Relaxed structures from a DFT study of a recoiling N atom in Si3N4; β-Si3N4 structure, on a threefold axis, bonded to 3 Si, 182-atom cell at 0 K, 64° from pointing at a bonded neighbour, on a line that passes 1.5 Å from the N atom 2.4 Å ahead

They can include metastable forms, forms that only their symmetry keeps from distorting, and reference structures, such as a clean host or a free molecule. Many lattices were held, and may come from another functional. Learned potentials proposed many of the starting structures, and made any amorphous part.

A supercell after a recoil (104 N and 78 Si atoms), relaxed in r2SCAN:
182
Lattice="11.4032 6.5836 0 11.4032 -6.5836 2.9051 7.6021 0 -11.6204" pbc="T T T"
Si 9.978 1.225 -10.923
Si 12.993 1.56 -10.936
N 11.393 2.221 -10.937
N 16.216 2.208 -10.937
Si 18.79 3.952 -10.934
N 20.363 4.675 -10.937
N 18.969 -2.173 -9.474
N 11.404 -2.115 -9.484
N 14.194 -2.13 -9.48
Si 9.8 -1.463 -9.484
Si 17.389 -1.478 -9.489
Si 20.363 -1.178 -9.548
Si 12.797 -1.101 -9.483
N 17.61 0.237 -9.487
N 9.953 0.267 -9.486
N 13.831 2.015 -9.484
N 21.399 2.135 -9.53
Si 15.429 2.696 -9.472
Si 23.011 2.754 -9.491
N 15.207 4.415 -9.47
N 17.983 4.428 -9.475
Si 16.588 5.455 -9.477
Si 22.608 -2.657 -8.051
N 20.295 -0.235 -8.085
Si 16.768 -5.046 -8.025
N 15.18 -4.36 -8.027
N 19.996 -4.291 -8.007
Si 14.998 -2.641 -8.027
N 16.599 -1.965 -8.031
N 24.191 -1.961 -8.033
N 12.848 -0.156 -8.036
N 28 -0.184 -8.028
Si 9.973 1.22 -8.045
Si 17.685 1.161 -8.015
Si 25.182 1.204 -8.023
Si 13.001 1.558 -8.033
Si 20.735 1.602 -8.008
N 11.399 2.205 -8.025
N 16.252 2.177 -8.021
N 19.059 2.21 -8.015
N 23.804 2.267 -8.014
Si 18.809 3.922 -8.027
N 20.369 4.683 -8.032
N 16.607 6.409 -8.026
N 21.912 0.216 -7.821
N 17.609 -4.612 -6.579
Si 19.12 -3.732 -6.583
N 21.798 -2.226 -6.553
N 11.417 -2.078 -6.567
N 14.196 -2.128 -6.577
Si 17.536 -1.628 -6.581
Si 9.798 -1.459 -6.577
Si 25.018 -1.493 -6.579
Si 12.814 -1.081 -6.579
Si 21.147 -0.683 -6.597
N 17.688 0.151 -6.573
N 25.162 0.24 -6.575
N 9.944 0.278 -6.59
N 13.829 2.027 -6.586
Si 15.428 2.701 -6.585
Si 23.015 2.798 -6.552
N 15.21 4.42 -6.575
N 17.983 4.435 -6.582
Si 13.619 5.101 -6.574
Si 16.589 5.461 -6.578
N 21.357 2.301 -6.497
N 20 -4.286 -5.158
Si 16.785 -5.036 -5.122
N 12.412 -4.35 -5.114
N 15.194 -4.356 -5.124
Si 22.62 -2.684 -5.096
Si 15.006 -2.636 -5.132
N 16.606 -1.962 -5.128
N 8.952 -1.885 -5.115
N 24.18 -1.937 -5.12
N 5.215 -0.164 -5.13
N 12.839 -0.139 -5.128
N 20.583 -0.07 -5.123
Si 10.01 1.218 -5.136
Si 17.633 1.16 -5.139
Si 25.209 1.197 -5.124
Si 12.998 1.582 -5.13
Si 20.596 1.7 -5.089
N 11.402 2.246 -5.13
N 16.222 2.179 -5.137
N 18.977 2.246 -5.095
N 8.617 2.255 -5.137
Si 11.195 3.959 -5.118
Si 18.782 3.967 -5.121
N 12.779 4.659 -5.122
N 19.023 -2.109 -3.759
N 17.635 -4.564 -3.676
Si 11.62 -3.835 -3.656
Si 19.212 -3.838 -3.689
N 11.407 -2.122 -3.672
N 14.196 -2.124 -3.683
N 21.798 -2.138 -3.673
Si 9.806 -1.454 -3.674
Si 17.415 -1.468 -3.682
Si 5.178 -1.108 -3.673
Si 12.797 -1.094 -3.684
Si 20.425 -1.088 -3.703
N 17.603 0.249 -3.667
N 25.186 0.246 -3.671
N 9.988 0.271 -3.681
N 6.23 2.012 -3.675
N 13.829 2.03 -3.677
Si 7.809 2.727 -3.678
Si 15.421 2.713 -3.683
N 15.206 4.43 -3.682
N 10.382 4.46 -3.673
N 17.976 4.454 -3.666
Si 13.614 5.108 -3.669
N 21.424 2.09 -3.628
Si 13.822 -5.385 -2.218
Si 16.8 -5.023 -2.224
N 12.426 -4.355 -2.211
N 15.207 -4.348 -2.227
Si 7.387 -2.624 -2.219
Si 15 -2.632 -2.232
N 8.969 -1.909 -2.222
N 16.587 -1.929 -2.229
N 5.204 -0.161 -2.221
N 12.823 -0.151 -2.231
N 20.43 -0.152 -2.239
Si 10.02 1.21 -2.225
Si 17.619 1.206 -2.218
Si 5.391 1.561 -2.224
Si 12.996 1.575 -2.226
Si 20.594 1.579 -2.204
N 8.617 2.229 -2.224
N 11.403 2.246 -2.226
N 16.218 2.224 -2.223
N 19.001 2.243 -2.208
Si 11.19 3.96 -2.219
N 12.772 4.668 -2.219
N 13.791 -6.333 -0.764
N 10.026 -4.567 -0.752
Si 11.609 -3.86 -0.761
N 6.574 -2.133 -0.768
N 11.403 -2.142 -0.765
N 14.188 -2.132 -0.782
N 19 -2.141 -0.792
Si 9.807 -1.467 -0.772
Si 17.409 -1.467 -0.772
Si 5.178 -1.108 -0.768
Si 12.791 -1.103 -0.788
Si 20.385 -1.106 -0.782
N 2.353 0.271 -0.755
N 9.993 0.255 -0.775
N 17.584 0.256 -0.766
N 6.222 2.012 -0.771
N 13.826 2.018 -0.774
Si 7.806 2.716 -0.768
Si 15.406 2.729 -0.77
N 15.192 4.447 -0.769
N 10.378 4.451 -0.768
Si 13.598 5.125 -0.762
Si 13.814 -5.38 0.688
N 12.411 -4.361 0.691
N 15.202 -4.349 0.675
Si 7.384 -2.634 0.682
Si 14.994 -2.636 0.67
N 8.964 -1.921 0.675
N 16.573 -1.926 0.679
N 5.222 -0.16 0.683
N 12.822 -0.164 0.673
N 20.403 -0.168 0.678
Si 10.02 1.196 0.683
Si 17.61 1.203 0.69
Si 12.988 1.579 0.684
Si 20.585 1.554 0.69
N 11.393 2.236 0.674
N 16.223 2.241 0.683
N 18.998 2.235 0.688
N 10.014 -4.6 2.146
Si 11.586 -3.886 2.142
N 14.167 -2.173 2.124
N 18.995 -2.152 2.13
Si 17.404 -1.473 2.136
Si 20.378 -1.119 2.133
N 17.566 0.254 2.143
